Relaxed crystal structures

LaPt2Ge2 (I4/mmm), relaxed in r2SCAN:
{"group": "I4/mmm", "cell": {"a": 4.425, "c": 10.046}, "sites": [["La", "2a", 0, 0, 0], ["Pt", "4d", 0, 0.5, 0.25], ["Ge", "4e", 0, 0, 0.3724]]}

AcIr2Ge2 (I4/mmm), relaxed in r2SCAN:
{"group": "I4/mmm", "cell": {"a": 4.238, "c": 10.997}, "sites": [["Ac", "2a", 0, 0, 0], ["Ir", "4d", 0, 0.5, 0.25], ["Ge", "4e", 0, 0, 0.3673]]}

AcPt2Ge2 (I4/mmm), relaxed in r2SCAN:
{"group": "I4/mmm", "cell": {"a": 4.506, "c": 10.209}, "sites": [["Ac", "2a", 0, 0, 0], ["Pt", "4d", 0, 0.5, 0.25], ["Ge", "4e", 0, 0, 0.3675]]}

ThPt2Ge2 (I4/mmm), relaxed in r2SCAN:
{"group": "I4/mmm", "cell": {"a": 4.419, "c": 9.906}, "sites": [["Th", "2a", 0, 0, 0], ["Ge", "4d", 0, 0.5, 0.25], ["Pt", "4e", 0, 0, 0.3646]]}
